Relaxed crystal structures

Sr2CuGe2O7 (P-421m), relaxed in r2SCAN:
{"group": "P-42_1m", "cell": {"a": 8.295, "c": 5.209}, "sites": [["Sr", "4e", 0.1652, 0.6652, 0.4906], ["Cu", "2a", 0, 0, 0], ["Ge", "4e", 0.3595, 0.8595, 0.033], ["O", "2c", 0, 0.5, 0.8281], ["O", "4e", 0.3656, 0.8656, 0.7025], ["O", "8f", 0.0852, 0.1809, 0.8131]]}

Li2GeVO5 (P4/nmm), relaxed in r2SCAN:
{"group": "P4/nmm", "origin": 2, "cell": {"a": 6.503, "c": 4.512}, "sites": [["Li", "4d", 0, 0, 0], ["Ge", "2b", 0.75, 0.25, 0.5], ["V", "2c", 0.25, 0.25, 0.4045], ["O", "2c", 0.25, 0.25, 0.7665], ["O", "8i", 0.25, 0.5355, 0.2655]]}

Na2Cu3Ge4O12 (P-1), relaxed in r2SCAN:
{"group": "P-1", "cell": {"a": 5.49, "b": 6.261, "c": 7.665, "alpha": 87.75, "beta": 77.62, "gamma": 87.68}, "sites": [["Na", "2i", 0.0892, 0.2467, 0.5949], ["Cu", "1a", 0, 0, 0], ["Cu", "2i", 0.4934, 0.8386, 0.1785], ["Ge", "2i", 0.2447, 0.3964, 0.1823], ["Ge", "2i", 0.3072, 0.7804, 0.6275], ["O", "2i", 0.0632, 0.5964, 0.6802], ["O", "2i", 0.2344, 0.9927, 0.7749], ["O", "2i", 0.2678, 0.171, 0.0517], ["O", "2i", 0.2789, 0.6528, 0.0922], ["O", "2i", 0.298, 0.8826, 0.4159], ["O", "2i", 0.4163, 0.3619, 0.3559]]}

Ba2FeGe2O7 (P-421m), relaxed in r2SCAN:
{"group": "P-42_1m", "cell": {"a": 8.51, "c": 5.482}, "sites": [["Ba", "4e", 0.1665, 0.6665, 0.4923], ["Fe", "2a", 0, 0, 0], ["Ge", "4e", 0.3616, 0.8616, 0.0307], ["O", "2c", 0, 0.5, 0.8439], ["O", "4e", 0.3654, 0.8654, 0.7158], ["O", "8f", 0.0797, 0.187, 0.824]]}

CuTiO3 (P21/c), relaxed in r2SCAN:
{"group": "P2_1/c", "cell": {"a": 4.877, "b": 6.927, "c": 6.416, "beta": 94.46}, "sites": [["Cu", "2a", 0, 0, 0], ["Cu", "2c", 0, 0, 0.5], ["Ti", "4e", 0.5048, 0.1923, 0.2652], ["O", "4e", 0.1562, 0.0971, 0.2561], ["O", "4e", 0.3181, 0.6882, 0.4928], ["O", "4e", 0.3382, 0.0569, 0.6688]]}
